Relaxed crystal structures

Th6MnHg2 (P-62m), relaxed in r2SCAN:
{"group": "P-62m", "cell": {"a": 8.845, "c": 3.734}, "sites": [["Th", "3f", 0.3913, 0, 0], ["Th", "3g", 0.7526, 0, 0.5], ["Mn", "1a", 0, 0, 0], ["Hg", "2d", "1/3", "2/3", 0.5]]}

Y6ZnBi2 (P-62m), relaxed in r2SCAN:
{"group": "P-62m", "cell": {"a": 8.324, "c": 4.343}, "sites": [["Y", "3f", 0.4068, 0, 0], ["Y", "3g", 0.7608, 0, 0.5], ["Zn", "1a", 0, 0, 0], ["Bi", "2d", "1/3", "2/3", 0.5]]}

Y6TcBi2 (P-62m), relaxed in r2SCAN:
{"group": "P-62m", "cell": {"a": 8.295, "c": 4.309}, "sites": [["Y", "3f", 0.3952, 0, 0], ["Y", "3g", 0.7675, 0, 0.5], ["Tc", "1a", 0, 0, 0], ["Bi", "2d", "1/3", "2/3", 0.5]]}
